Relaxed point defects in MgCdGe2As4 (I-4)

Each is one defect in a periodic cell, named by the atoms that it adds and removes. Nearby atoms may have rearranged, and its site needn't be the most stable one. Unless it was free, the lattice is the bulk crystal's, which may come from another functional.

Li in place of one As atom (As23Cd6Ge12LiMg6, charge -4), loosely relaxed in r2SCAN+rVV10:
48
Lattice="2.9747 -8.9241 -5.571 2.9747 8.9241 -5.571 8.9241 -2.9747 5.571" pbc="T T T"
Cd 5.993 -3.118 -8.345
Ge 9.025 -0.078 -8.319
Cd 5.985 2.945 -8.223
As 7.523 -1.471 -6.961
As 4.366 -4.631 -6.888
As 4.483 1.193 -6.858
Mg 3.05 8.8 -5.578
Ge 5.864 -5.987 -5.493
Ge 11.932 -0.085 -5.5
Ge 6.069 5.88 -5.464
Ge 6.132 -0.079 -5.433
Mg 8.976 -2.855 -5.32
Li 6.224 2.52 -5.272
Mg 9.229 2.949 -5.291
As 4.521 -1.586 -4.304
As 13.296 -4.521 -4.175
As 7.22 -4.435 -4.175
As 4.598 -7.551 -4.098
As 4.766 4.304 -4.144
As 10.457 -1.236 -3.913
Cd 8.044 0.988 -3.664
Ge 11.881 -2.931 -2.869
Cd 8.953 -5.904 -2.796
Ge 5.935 -2.87 -2.801
Cd 2.96 -0.054 -2.807
Cd 8.981 5.734 -2.731
Ge 6.167 2.805 -2.586
Ge 11.845 2.758 -2.643
As 7.561 -1.213 -1.985
As 10.155 1.375 -1.503
As 7.522 -7.608 -1.355
As 10.367 -4.164 -1.399
As 10.472 -10.351 -1.339
As 1.55 -1.829 -1.314
As 4.395 1.661 -1.297
As 4.675 -4.388 -1.197
As 7.407 4.349 -1.11
Ge 8.718 -2.736 -0.158
Mg 6.042 -0.032 -0.18
Mg 11.718 -5.913 -0.068
Mg 11.898 0.019 -0.078
Ge 9.008 2.887 0.03
As 10.306 -1.459 1.332
As 10.317 -7.484 1.437
As 4.493 -1.509 1.402
As 7.579 1.426 1.395
As 7.91 -4.465 1.514
Ge 8.94 -0.067 2.775

Li in place of one As atom (As23Cd6Ge12LiMg6, charge -2), loosely relaxed in r2SCAN+rVV10:
48
Lattice="2.9747 -8.9241 -5.571 2.9747 8.9241 -5.571 8.9241 -2.9747 5.571" pbc="T T T"
Cd 5.979 -3.114 -8.37
Ge 8.939 -0.086 -8.337
Cd 5.828 2.917 -8.237
As 7.499 -1.491 -6.967
As 4.417 -4.66 -6.902
As 4.455 1.14 -6.787
Mg 3.028 8.856 -5.551
Ge 5.881 -6.01 -5.48
Ge 11.893 -0.066 -5.529
Ge 5.974 5.874 -5.501
Ge 6.182 -0.098 -5.411
Mg 8.975 -2.862 -5.347
Li 6.257 2.461 -5.213
As 7.25 -4.468 -4.175
As 4.633 -1.608 -4.183
As 4.555 -7.501 -4.079
As 13.288 -4.471 -4.149
As 4.738 4.28 -4.149
As 10.459 -1.25 -3.943
Cd 8.281 0.997 -3.565
Cd 8.984 -5.948 -2.852
Ge 11.872 -2.934 -2.826
Cd 3.056 -0.021 -2.792
Ge 5.938 -3.051 -2.715
Cd 8.878 5.88 -2.713
Ge 6.175 2.796 -2.578
As 7.51 -1.516 -1.635
As 10.285 1.618 -1.566
As 7.524 -7.656 -1.46
As 10.432 -4.288 -1.379
As 1.53 -1.707 -1.362
As 10.452 -10.327 -1.334
As 4.437 1.659 -1.272
As 4.525 -4.453 -1.218
As 7.4 4.373 -1.142
Ge 8.954 -2.839 -0.098
Mg 5.994 -0.045 -0.077
Mg 11.891 0.054 -0.122
Mg 11.885 -5.947 -0.01
Ge 9.022 2.981 0.012
Mg 6.214 -6.067 0.08
As 7.647 -4.366 1.333
As 7.639 1.437 1.34
As 10.275 -7.42 1.373
As 4.359 -1.497 1.361
As 10.332 -1.442 1.371
Ge 8.922 -5.935 2.761
Ge 8.922 -0.044 2.791

Li in place of one As atom (As23Cd6Ge12LiMg6), loosely relaxed in r2SCAN+rVV10:
48
Lattice="2.9747 -8.9241 -5.571 2.9747 8.9241 -5.571 8.9241 -2.9747 5.571" pbc="T T T"
Cd 5.962 -3.063 -8.489
As 7.436 -1.372 -7.127
As 4.465 -4.577 -6.947
As 4.469 1.32 -6.923
Ge 6.295 0.2 -5.687
Ge 6.007 -5.932 -5.632
Mg 3.002 -2.89 -5.569
Mg 8.831 -2.877 -5.593
Mg 3.007 3.004 -5.591
Mg 8.349 2.588 -5.199
As 10.63 -1.542 -4.273
As 4.793 -1.445 -4.319
As 4.683 -7.446 -4.246
As 7.343 -4.465 -4.209
As 13.28 -4.417 -4.222
As 4.733 4.408 -4.25
Li 6.238 0.368 -3.08
Ge 6.344 3.044 -2.952
Cd 3.104 0.046 -2.876
Ge 6.003 -8.954 -2.834
Cd 2.993 -5.949 -2.802
Ge 5.951 -3.041 -2.823
Ge 11.953 -2.975 -2.788
Cd 8.846 -5.985 -2.673
Cd 9.261 -0.128 -2.61
As 1.518 -1.556 -1.463
As 4.64 1.79 -1.526
As 10.427 -10.185 -1.404
As 10.412 -4.27 -1.388
As 7.37 -1.588 -1.432
As 10.452 1.783 -1.354
As 4.505 -4.355 -1.296
As 7.419 4.491 -1.321
As 7.244 -7.546 -1.226
Ge 2.963 -2.937 -0.064
Ge 8.923 -8.853 -0.019
Ge 8.885 -2.953 -0.017
Mg 0.024 0.058 -0.047
Mg 5.926 0.103 0.008
Ge 8.87 3.097 0.003
As 7.479 -4.57 1.234
As 4.366 -1.459 1.309
As 10.289 -7.375 1.366
As 10.244 -1.444 1.354
As 7.583 1.536 1.393
Ge 8.94 -5.863 2.707
Cd 6.024 -2.965 2.739
Ge 8.94 0.052 2.769

Li in place of one As atom (As23Cd6Ge12LiMg6, charge +2), loosely relaxed in r2SCAN+rVV10:
48
Lattice="2.9747 -8.9241 -5.571 2.9747 8.9241 -5.571 8.9241 -2.9747 5.571" pbc="T T T"
Cd 5.909 -3.035 -8.271
Ge 8.869 -0.085 -8.278
Cd 5.866 2.9 -8.324
As 7.394 -1.376 -6.875
As 4.401 -4.639 -6.847
As 4.464 1.263 -6.836
Mg 14.823 -3.019 -5.555
Ge 11.891 -0.022 -5.536
Ge 5.902 5.965 -5.541
Ge 5.843 -5.996 -5.446
Mg 8.782 -3.009 -5.445
Ge 6.226 0.218 -5.362
Li 8.295 2.207 -4.899
As 4.665 -1.403 -4.312
As 13.229 -4.527 -4.171
As 10.631 -1.644 -4.221
As 4.565 4.383 -4.246
As 4.549 -7.553 -4.121
As 7.202 -4.543 -4.014
Ge 5.751 -2.939 -2.824
Cd 2.961 -0.072 -2.828
Cd 8.882 5.971 -2.801
Cd 9.005 -6.201 -2.723
Ge 11.935 -3.063 -2.691
Cd 9.031 -0.271 -2.705
Ge 5.728 3.178 -2.558
As 10.299 1.661 -1.484
As 10.393 -10.28 -1.351
As 1.419 -1.664 -1.385
As 7.293 -1.67 -1.369
As 4.392 -4.365 -1.324
As 10.329 -4.326 -1.326
As 4.376 1.635 -1.343
As 7.385 4.35 -1.315
As 7.25 -7.65 -1.177
Mg 6.938 -5.019 -1.152
Mg 11.808 -0.013 -0.124
Mg 11.863 -5.904 0.046
Mg 5.86 -0.001 -0.013
Ge 8.863 2.941 0.046
Ge 8.895 -2.916 0.067
As 7.504 -4.506 1.35
As 10.249 -7.444 1.392
As 4.265 -1.466 1.394
As 10.271 -1.441 1.404
As 7.589 1.345 1.356
Ge 8.894 -5.969 2.736
Ge 8.926 -0.04 2.851

Li in place of one As atom (As23Cd6Ge12LiMg6, charge -3, atomic moments summing to 0.5 μB), loosely relaxed in r2SCAN+rVV10:
48
Lattice="2.9747 -8.9241 -5.571 2.9747 8.9241 -5.571 8.9241 -2.9747 5.571" pbc="T T T"
Mg 5.946 0.004 -11.12
Cd 6.086 -3.22 -8.401
Ge 8.887 -0.05 -8.357
Cd 5.839 3.032 -8.185
As 7.45 -1.427 -6.996
As 4.422 -4.616 -6.876
As 4.456 1.252 -6.82
Mg 8.942 -3.079 -5.683
Ge 5.88 -6.149 -5.571
Mg 3.086 3.067 -5.568
Ge 6.313 0.185 -5.505
Mg 8.728 2.853 -5.29
As 7.231 -4.477 -4.29
As 4.693 -1.451 -4.308
As 10.542 -1.536 -4.246
As 4.936 4.292 -4.203
As 13.323 -4.513 -4.143
As 4.469 -7.459 -4.04
Ge 6.829 2.68 -3.367
Cd 8.841 0.268 -3.109
Ge 5.951 -2.987 -2.868
Li 5.91 0.257 -2.912
Cd 8.833 -5.921 -2.784
Ge 11.958 -2.956 -2.805
Cd 3.101 0.134 -2.745
As 4.637 1.999 -1.572
As 7.406 -1.492 -1.519
As 7.467 4.247 -1.484
As 10.439 -10.214 -1.378
As 10.387 -4.243 -1.422
As 1.522 -1.563 -1.416
As 10.441 1.665 -1.407
As 7.308 -7.558 -1.312
As 4.559 -4.3 -1.327
Ge 8.917 -2.84 -0.059
Mg 5.855 0.205 -0.072
Ge 8.891 -8.904 -0.011
Mg 11.87 -5.866 -0.024
Ge 2.995 -2.956 -0.027
Ge 8.96 3.049 -0.025
As 7.585 -4.423 1.278
As 4.352 -1.389 1.314
As 10.254 -7.379 1.374
As 10.291 -1.383 1.357
As 7.582 1.532 1.36
Ge 8.921 -5.86 2.752
Cd 5.957 -2.942 2.78
Ge 8.925 0.065 2.776

Li in place of one As atom (As23Cd6Ge12LiMg6, charge -1, atomic moments summing to 0.5 μB), relaxed in r2SCAN+rVV10:
48
Lattice="2.9747 -8.9241 -5.571 2.9747 8.9241 -5.571 8.9241 -2.9747 5.571" pbc="T T T"
Cd 5.966 -3.064 -8.473
Cd 5.95 3 -8.31
As 7.463 -1.397 -7.107
As 4.454 -4.574 -6.931
As 4.473 1.283 -6.914
Ge 6.305 0.181 -5.674
Ge 5.972 -5.946 -5.591
Mg 2.989 -2.878 -5.565
Mg 8.874 -2.886 -5.564
Mg 3.018 2.989 -5.613
Mg 8.413 2.416 -5.064
As 4.795 -1.455 -4.299
As 4.717 4.417 -4.254
As 4.649 -7.445 -4.193
As 7.319 -4.454 -4.201
As 13.281 -4.421 -4.217
As 10.61 -1.497 -4.231
Li 6.205 0.409 -3.097
Cd 9.063 0.192 -2.961
Cd 3.103 0.056 -2.871
Ge 6.282 3.025 -2.923
Ge 6.009 -8.957 -2.824
Ge 5.956 -3.031 -2.777
Ge 11.943 -2.957 -2.806
Cd 8.862 -5.974 -2.697
As 1.536 -1.566 -1.465
As 7.444 -1.527 -1.521
As 4.601 1.789 -1.477
As 10.44 -10.211 -1.413
As 10.409 -4.256 -1.395
As 7.278 -7.543 -1.251
As 10.463 1.743 -1.35
As 7.428 4.464 -1.318
As 4.554 -4.398 -1.223
Ge 2.981 -2.954 -0.059
Ge 8.929 -8.881 -0.024
Ge 8.869 -2.921 -0.048
Mg 0.04 0.041 -0.04
Mg 5.961 0.08 -0.023
Ge 8.913 3.078 -0.009
As 7.478 -4.591 1.211
As 4.371 -1.45 1.298
As 10.253 -1.441 1.344
As 10.289 -7.378 1.37
As 7.597 1.533 1.383
Ge 8.926 -5.869 2.721
Cd 6.016 -2.986 2.72
Ge 8.948 0.047 2.767

Li in place of one As atom (As23Cd6Ge12LiMg6, charge +1, atomic moments summing to 0.6 μB), loosely relaxed in r2SCAN+rVV10:
48
Lattice="2.9747 -8.9241 -5.571 2.9747 8.9241 -5.571 8.9241 -2.9747 5.571" pbc="T T T"
Cd 5.958 -3.031 -8.47
As 7.474 -1.357 -7.112
As 4.474 -4.576 -6.959
As 4.5 1.337 -6.945
Ge 6.248 0.157 -5.659
Ge 5.991 -5.914 -5.615
Mg 2.993 -2.9 -5.582
Mg 8.866 -2.891 -5.601
Mg 3.005 2.99 -5.61
Mg 8.576 2.765 -5.306
As 4.68 -7.443 -4.251
As 10.648 -1.55 -4.275
As 4.778 -1.463 -4.319
As 4.72 4.423 -4.269
As 7.352 -4.46 -4.218
As 13.285 -4.413 -4.241
Li 6.188 0.358 -3.043
Cd 3.075 0.023 -2.887
Ge 6.207 3.049 -2.903
Ge 6.008 -8.927 -2.838
Cd 2.998 -5.94 -2.834
Ge 5.964 -3.031 -2.83
Ge 11.965 -2.989 -2.774
Cd 8.877 -5.977 -2.702
Cd 9.244 -0.148 -2.628
As 1.514 -1.558 -1.452
As 4.59 1.751 -1.5
As 10.44 -10.179 -1.393
As 10.414 -4.269 -1.387
As 7.368 -1.586 -1.429
As 10.458 1.755 -1.38
As 7.443 4.432 -1.35
As 7.295 -7.548 -1.264
As 4.49 -4.336 -1.336
Ge 2.976 -2.918 -0.067
Mg 0.027 0.06 -0.053
Ge 8.935 -8.856 -0.016
Ge 8.899 -2.94 -0.026
Mg 5.934 0.097 0.022
Ge 8.899 3.054 0.008
As 7.515 -4.514 1.294
As 4.364 -1.455 1.321
As 10.254 -1.445 1.347
As 10.287 -7.373 1.358
As 7.597 1.523 1.391
Ge 8.954 -5.875 2.72
Cd 6.009 -2.927 2.767
Ge 8.949 0.044 2.766
